Relaxed structures from a DFT study of an O vacancy near the interface of amorphous Al2O3 on amorphous InGaZnO4

They can include metastable forms and reference structures, such as a clean host or a free molecule. Learned potentials proposed many of the starting structures, and made any amorphous part.

A periodic cell (Al104Ga40In40O315Zn40), relaxed in HSE06:
539
Lattice="11 11 0 -11 11 0 0 0 25.6374" pbc="T T T"
O -3.429 9.466 0.22
O 7.573 9.459 0.219
O 0.261 9.904 0.219
O 0.259 20.903 0.233
Ga -2.707 3.748 0.298
Ga -2.693 14.748 0.313
In 2.579 3.953 0.486
In 2.579 14.954 0.475
O -5.308 7.194 0.634
Zn 6.906 11.225 0.64
O 5.708 7.188 0.661
Zn -4.079 11.234 0.67
Zn -7.466 11.556 0.669
Zn 3.541 11.55 0.659
In -1.599 9.071 1.043
In -1.599 20.064 1.05
O -2.03 5.321 1.077
In -0.058 6.129 1.143
In -7.427 7.515 1.061
In 3.572 7.513 1.058
O 1.382 7.703 1.111
Ga -5.318 16.301 1.073
O -2.03 16.325 1.091
Ga 5.684 16.31 1.059
O 1.386 18.707 1.115
O -5.167 14.227 1.18
O 5.843 14.224 1.161
In -0.054 17.129 1.154
O 3.829 5.395 1.285
O 3.833 16.396 1.274
O -1.926 2.677 1.607
Zn -0.016 2.881 1.615
O -7.663 9.822 1.591
O 3.335 9.812 1.567
O -7.952 13.218 1.643
O 3.067 13.219 1.623
O -1.924 13.682 1.634
Zn -0.011 13.888 1.616
O 0.387 0.95 1.729
O 0.386 11.955 1.709
Zn -9.543 9.632 1.827
Zn 1.458 9.642 1.811
O 0.903 4.475 2.188
O 0.915 15.478 2.188
O 5.811 11.291 2.311
O -5.157 11.316 2.353
O -1.346 7.531 2.516
O -2.21 10.565 2.474
O 8.807 10.556 2.48
O -1.35 18.529 2.531
Ga -5.169 13.137 2.592
Ga 5.814 13.109 2.557
O -4.624 5.568 2.849
Zn -2.562 5.795 2.932
O -4.643 16.538 2.879
Zn -2.552 16.773 2.962
O -6.715 7.699 3.068
O 4.278 7.701 3.06
Ga -0.641 11.29 3.062
Ga 10.372 11.277 3.088
In 4.27 9.881 3.444
Ga -8.163 13.029 3.439
Ga 2.863 13.032 3.421
Zn -2.149 2.854 3.512
O 0.404 9.726 3.477
In -6.731 9.878 3.47
O 0.409 20.708 3.505
Zn -2.119 13.862 3.552
O 1.067 6.721 3.721
O 1.072 17.711 3.713
O 7.162 13.049 3.816
Ga -0.253 7.979 3.943
O -3.844 13.115 3.874
O -6.404 13.684 3.895
O 4.614 13.67 3.878
Ga 1.328 4.875 3.971
Zn -6.04 15.687 3.999
Zn 5.003 15.673 3.98
Ga 1.346 15.871 3.98
Ga -0.254 18.957 3.962
In -3.634 10.928 4.131
In 7.387 10.905 4.123
O -8.088 11.357 4.136
O 2.918 11.36 4.109
In 6.023 7.331 4.232
O -1.692 4.542 4.26
Zn 2.89 7.119 4.285
In -4.988 7.326 4.275
O 1.645 14.005 4.338
O -1.697 15.564 4.282
Zn 2.887 18.109 4.271
O 1.627 3.005 4.372
O -4.969 9.38 4.387
O 6.034 9.382 4.373
O -0.896 1.441 4.485
O -0.885 12.427 4.479
O 3.18 5.177 4.585
O 3.22 16.175 4.578
O -3.112 6.896 5.001
Zn -9.382 10.186 5.034
Zn 1.609 10.214 5.01
O -3.156 17.83 5.045
O -8.03 8.828 5.125
O 2.96 8.86 5.101
O 8.746 10.05 5.492
O -2.289 10.071 5.509
Ga -5.347 13.407 5.53
Ga 5.733 13.408 5.5
O 6.193 15.213 5.517
Zn 0.096 2.952 5.667
O -0.392 8.126 5.736
Zn 0.234 13.902 5.683
O -4.952 15.247 5.679
O -0.424 19.041 5.757
O 0.821 4.91 5.891
O -4.507 11.858 5.926
O 6.584 11.866 5.939
O 0.877 15.906 5.912
In -2.751 5.003 5.954
O 4.968 6.902 6.034
In -2.775 15.911 6.024
O -5.935 6.855 6.128
In 2.736 4.034 6.388
In 2.824 15.074 6.412
In -1.191 11.482 6.483
In 9.752 11.524 6.489
In -2.394 19.194 6.538
In -2.368 8.223 6.558
O -6.909 13.341 6.609
O 4.189 13.353 6.603
Zn 0.265 6.559 6.707
O -10.195 10.725 6.722
O 0.848 10.728 6.726
Zn 0.228 17.502 6.766
In -7.134 8.309 6.933
In 3.849 8.36 6.91
O -1.292 2.589 7.033
Zn -8.288 11.933 7.122
Zn 2.796 11.961 7.149
O -1.062 13.508 7.059
O 1.458 2.528 7.191
Zn 5.469 5.468 7.236
O 1.592 13.544 7.224
O -6.867 10.404 7.29
O 4.162 10.415 7.321
Zn -5.343 5.424 7.393
O -1.616 6.319 7.365
O -1.709 17.287 7.456
O 1.744 7.706 7.601
O 1.711 18.696 7.617
In -4.612 10.849 7.691
In 6.389 10.828 7.682
O -3.564 4.441 7.791
O -3.91 8.85 7.84
O 7.047 8.809 7.78
Ga 0.844 9.322 7.935
Ga 0.81 20.311 7.932
O 3.939 4.532 8.031
O 4.026 15.524 8.036
O -2.577 11.536 8.115
In -2.971 13.746 8.089
O 8.446 11.415 8.163
In 8.096 13.564 8.52
O -4.895 12.982 8.636
Ga -6.609 13.724 8.559
Ga 4.441 13.73 8.572
O -0.847 9.089 8.654
O 6.102 12.89 8.669
O -0.868 20.079 8.68
In 0.234 3.017 8.824
In 0.225 13.985 8.819
Zn -2.443 5.526 9.018
O -6.791 8.343 9.024
O 4.291 8.29 8.994
O -7.674 12.18 9.11
Zn -2.584 16.518 9.066
O -4.851 16.918 9.089
Ga -7.114 10.238 9.18
Ga 3.929 10.204 9.222
O 3.379 12.162 9.162
O -5.058 6.138 9.287
O 2.029 9.747 9.356
O -9.022 9.78 9.354
O -1.741 14.763 9.537
O -0.024 1.097 9.57
O -1.558 3.801 9.643
Zn 2.266 7.556 9.551
In 6.356 8.099 9.614
O -0.002 12.084 9.609
Zn 2.259 18.619 9.575
In -4.695 8.165 9.659
O -5.309 10.43 9.766
O 5.74 10.368 9.791
In -1.652 10.945 9.94
O 1.654 3.909 10.019
In 9.38 10.926 10.002
O 1.651 14.908 9.985
O -2.644 7.069 10.232
Ga -0.991 7.929 10.158
Zn -9.319 11.521 10.162
Zn 1.701 11.487 10.184
Ga -1.016 18.924 10.165
Ga 4.782 5.28 10.253
O -2.701 18.105 10.262
O 0.508 6.927 10.393
O -6.484 14.437 10.361
O 4.522 14.453 10.378
Ga 4.707 16.312 10.357
O 0.481 17.941 10.395
Zn -4.829 12.291 10.538
Zn 6.151 12.229 10.562
O 8.1 12.5 10.596
O 3.325 6.429 10.669
O -2.924 12.328 10.769
O 3.221 17.448 10.756
Ga 2.869 3.056 11.197
Ga 2.86 14.035 11.162
O -1.212 9.396 11.305
O -1.25 20.379 11.338
In 1.138 5.307 11.607
In 1.217 16.356 11.58
O -8.812 12.446 11.727
O 2.182 12.445 11.743
In -1.864 13.81 11.675
In -1.816 2.833 11.761
O 3.396 9.369 11.837
O 5.512 5.932 11.905
Ga 4.255 7.519 11.932
O -5.1 8.508 11.934
O -7.611 9.373 11.864
O -5.556 5.95 12.025
Zn -3.445 6.279 11.972
Ga -6.767 7.535 11.982
O 5.912 8.487 11.954
Zn -3.427 17.275 12.022
O -0.112 14.733 12.123
O 5.261 12.21 12.239
O -5.751 12.251 12.229
O -0.058 3.667 12.281
O -2.881 4.523 12.4
Zn 5.012 10.324 12.418
Zn -5.999 10.364 12.397
O -2.859 15.511 12.411
O 2.831 4.317 12.503
O 2.84 15.284 12.483
O -0.869 1.075 12.806
O -0.835 12.175 12.876
Ga 0.953 1.274 13.071
Ga -1.197 8.951 13.095
Ga 0.986 12.307 13.125
Ga -1.194 19.94 13.135
O -2.699 7.769 13.2
O -2.692 18.755 13.239
Ga -8.708 9.109 13.348
Ga 2.304 9.118 13.331
Zn 4.371 4.944 13.388
O 0.562 8.29 13.428
Zn 4.348 15.911 13.432
O 0.551 19.261 13.438
O 3.324 7.342 13.481
O 3.278 18.355 13.517
O 0.541 5.623 13.633
O 0.59 16.587 13.649
Ga 5.936 13.039 13.693
Ga -5.071 13.061 13.693
Ga 6.691 8.437 13.774
Ga -4.307 8.451 13.757
O -3.225 13.207 13.846
O 7.788 13.182 13.772
O -9.462 10.748 13.923
O 1.567 10.769 13.935
Al -0.028 14.983 13.874
O 5.872 14.842 14.014
O -5.132 14.872 13.992
Al 0.06 3.996 14.075
Al -3.247 4.059 14.061
O -4.759 10.195 14.069
O 6.25 10.184 14.081
Al -3.235 15.059 14.073
O 1.026 2.538 14.347
O 1.033 13.665 14.341
Al 0.644 6.984 14.647
O -1.512 9.934 14.591
O 9.496 9.929 14.628
Al 0.652 17.956 14.661
In -1.703 12.064 14.811
In 9.305 12.062 14.799
O -1.518 14.876 14.849
O -1.562 3.8 14.85
O -3.519 5.58 15.038
O -3.526 16.578 15.044
O -7.887 9.227 15.12
O 3.112 9.214 15.098
O -5.243 7.614 15.216
O 5.749 7.603 15.221
O 4.141 5.691 15.345
Al -7.344 7.508 15.333
Al 3.664 7.495 15.311
O -5.684 12.458 15.375
O 5.318 12.451 15.375
O 4.148 16.703 15.354
O -0.794 7.237 15.611
O -0.788 18.225 15.622
O 1.99 6.764 15.711
Al -9.048 10.437 15.665
Al 1.965 10.434 15.68
Al -4.814 10.939 15.669
Al 6.183 10.931 15.68
O 1.988 17.758 15.745
Al -5.154 5.69 15.825
Al -5.163 16.672 15.83
O 3.081 3.403 15.858
O 3.082 14.414 15.863
Al -1.166 8.973 16.048
Al 1.416 2.527 16.096
O 0.673 4.271 16.092
Al 2.464 5.05 16.087
Al -2.358 6.493 16.065
Al 1.396 13.549 16.111
Al 2.493 16.06 16.137
Al -2.352 17.48 16.065
Al -1.156 19.96 16.087
O -3.176 11.3 16.232
O 7.821 11.32 16.223
O -8.752 11.998 16.324
O 2.236 12.015 16.307
O -2.802 8.248 16.369
O 8.197 8.233 16.379
O 0.466 9.665 16.379
O -0.464 12.889 16.417
Al -6.4 13.754 16.429
Al 4.605 13.762 16.421
O 0.713 15.277 16.41
O 0.481 20.656 16.386
O -0.464 1.873 16.463
Al -1.173 3.571 16.668
Al -1.147 14.583 16.68
O 5.533 9.744 16.796
O -5.46 9.759 16.794
O -5.242 15.087 16.777
O 5.763 15.098 16.772
Al -4.482 8.224 16.928
Al 6.514 8.207 16.933
O -2.066 5.14 17.199
O -2.918 13.794 17.232
O -2.078 16.133 17.207
O -7.024 7.678 17.296
O 3.957 7.663 17.289
O 8.085 13.804 17.25
O -4.333 6.393 17.358
O -4.353 17.383 17.365
Al -3.708 4.317 17.623
Al -3.708 15.301 17.627
O -8.262 10.165 17.709
O 2.724 10.163 17.67
Al 4.187 9.307 17.842
Al -3.093 12.146 17.781
Al 7.902 12.149 17.779
O 2.516 5.22 17.857
Al -6.795 9.322 17.851
O -6.701 12.927 17.943
O 4.303 12.926 17.928
O 2.604 16.236 17.899
O 1.54 2.581 18.069
Al 0.974 9.58 18.091
Al 2.634 12.054 18.148
O 1.536 13.542 18.111
Al 0.997 20.579 18.095
Al -8.363 12.052 18.157
Al 2.736 6.879 18.337
Al 2.761 17.899 18.356
O -0.676 3.513 18.499
O -0.713 14.487 18.531
Al 1.124 15.329 18.489
Al -0.11 1.79 18.643
Al 1.15 4.309 18.635
O 1.377 7.947 18.566
O -0.809 9.087 18.574
O 6.489 11.528 18.647
O 1.384 18.947 18.576
O -0.809 20.087 18.554
O -4.263 8.497 18.712
O 6.726 8.485 18.715
O -4.508 11.538 18.659
Al -0.102 12.795 18.71
O -10.13 11.205 18.835
O -1.663 11.805 18.754
O 9.329 11.807 18.752
O 0.116 5.747 18.896
O 0.869 11.188 18.86
O 0.097 16.754 18.852
Al -3.796 6.785 19.143
Al -3.801 17.772 19.145
Al -1.543 5.048 19.212
Al -1.542 16.041 19.216
O -3.537 4.742 19.329
O -2.059 6.83 19.328
Al -0.306 7.436 19.279
O -3.545 15.734 19.335
O -2.067 17.828 19.338
Al -0.309 18.43 19.27
Al -5.881 12.504 19.484
Al 5.12 12.503 19.468
O 4.544 9.344 19.627
O -6.442 9.353 19.636
Al 9.484 10.296 19.649
Al -1.513 10.299 19.66
Al -4.616 9.968 19.796
Al 6.379 9.96 19.787
O 3.464 6.735 19.945
O -7.66 11.881 19.899
O 3.35 11.874 19.878
O 3.473 17.768 19.968
O 1.878 4.246 20.342
O 1.837 15.275 20.304
O 0.45 1.916 20.449
O -5.044 6.391 20.351
O 5.95 6.385 20.357
O 5.986 13.8 20.449
O -3.003 10.175 20.509
O 7.995 10.16 20.497
O 0.441 12.894 20.49
O -5.022 13.802 20.466
Al 4.846 7.763 20.734
Al -10.031 11.201 20.72
Al 0.969 11.181 20.742
Al -6.144 7.769 20.752
O -8.945 9.758 20.848
Al -4.847 15.622 20.792
Al 6.148 15.624 20.781
O -1.234 4.705 20.941
O 2.07 9.748 20.861
Al 3.756 10.467 20.941
O -5.427 11.352 20.89
O 5.573 11.35 20.877
O -1.232 15.711 20.947
O 0.106 7.469 21.005
Al -7.25 10.456 20.956
Al 2.936 16.471 21.026
O 0.108 18.467 20.996
Al 2.95 5.474 21.058
O -0.563 10.357 21.098
O -0.562 21.373 21.083
Al 1.302 14.032 21.441
Al 1.299 3.004 21.472
O -4.79 8.784 21.457
O 6.194 8.787 21.451
O 4.374 4.574 21.648
O 4.364 15.568 21.617
Al 0.054 5.776 21.806
Al 1.66 8.162 21.774
Al -4.404 12.664 21.82
Al 6.595 12.663 21.809
Al 0.068 16.775 21.802
Al 1.661 19.169 21.764
O 3.617 8.228 22.005
O -7.379 8.286 22.006
Al -3.408 9.626 22.136
Al 7.59 9.617 22.125
O 1.838 17.291 22.146
O 1.823 6.276 22.152
O 8.257 13.344 22.244
O -3.82 4.853 22.299
O -2.743 13.349 22.251
O -3.816 15.855 22.308
Al -2.135 4.198 22.387
Al -2.13 15.204 22.391
O -10.008 11.466 22.534
O -8.316 13.459 22.506
O 2.681 13.451 22.476
O 0.435 3.977 22.632
O 0.996 11.432 22.553
O 0.455 14.991 22.63
O 3.863 10.933 22.749
O -7.138 10.946 22.761
Al -0.398 10.227 22.881
Al -6.859 14.361 22.918
Al 4.134 14.362 22.895
Al -0.398 21.236 22.867
O -1.949 9.074 22.995
O 9.053 9.071 22.982
O -4.006 11.111 23.011
O 6.991 11.103 22.998
O -1.218 5.936 23.083
O -5.396 13.387 23.134
O 5.602 13.393 23.115
O -1.205 16.937 23.086
O 0.752 8.832 23.274
Al -8.541 11.855 23.305
Al 2.464 11.855 23.297
O 0.757 19.851 23.27
O -5.968 6.466 23.583
O 5.037 6.451 23.631
Al -6.855 7.93 23.628
Al 4.149 7.913 23.631
Al -4.427 5.763 23.701
Al -5.651 10.85 23.732
Al 5.349 10.833 23.717
Al -4.419 16.753 23.718
Al -1.722 7.458 23.755
Al -1.716 18.459 23.753
Al -2.305 12.726 23.865
Al 8.695 12.721 23.859
O -1.694 3.54 24.194
O -3.42 7.162 24.185
O -5.637 9.142 24.241
O 5.365 9.129 24.241
O -1.017 11.53 24.18
O 9.984 11.525 24.174
O -1.688 14.545 24.198
O -3.413 18.156 24.19
Al 0.093 3.919 24.321
Al 0.099 14.933 24.316
O -6.941 14.472 24.684
O 4.053 14.474 24.663
O 2.83 8.049 24.76
O 2.829 19.058 24.763
Al 1.038 8.385 25.006
O -8.868 11.532 24.963
O 2.139 11.542 24.957
Al -5.285 13.648 25.027
Al 5.708 13.647 25.005
Al 1.038 19.392 25.006
O -4.316 4.615 25.091
O -4.309 15.604 25.107
O 0.993 5.116 25.219
O -0.741 7.654 25.225
Al -4.447 8.221 25.18
Al 6.555 8.208 25.186
O -5.805 11.813 25.232
O 5.191 11.811 25.205
O -3.495 12.962 25.184
O 7.497 12.958 25.166
O 0.994 16.13 25.22
O -0.737 18.658 25.225
O 0.559 2.558 25.331
O 0.566 13.571 25.326
Al 0.424 0.732 25.493
Al 0.429 11.742 25.48
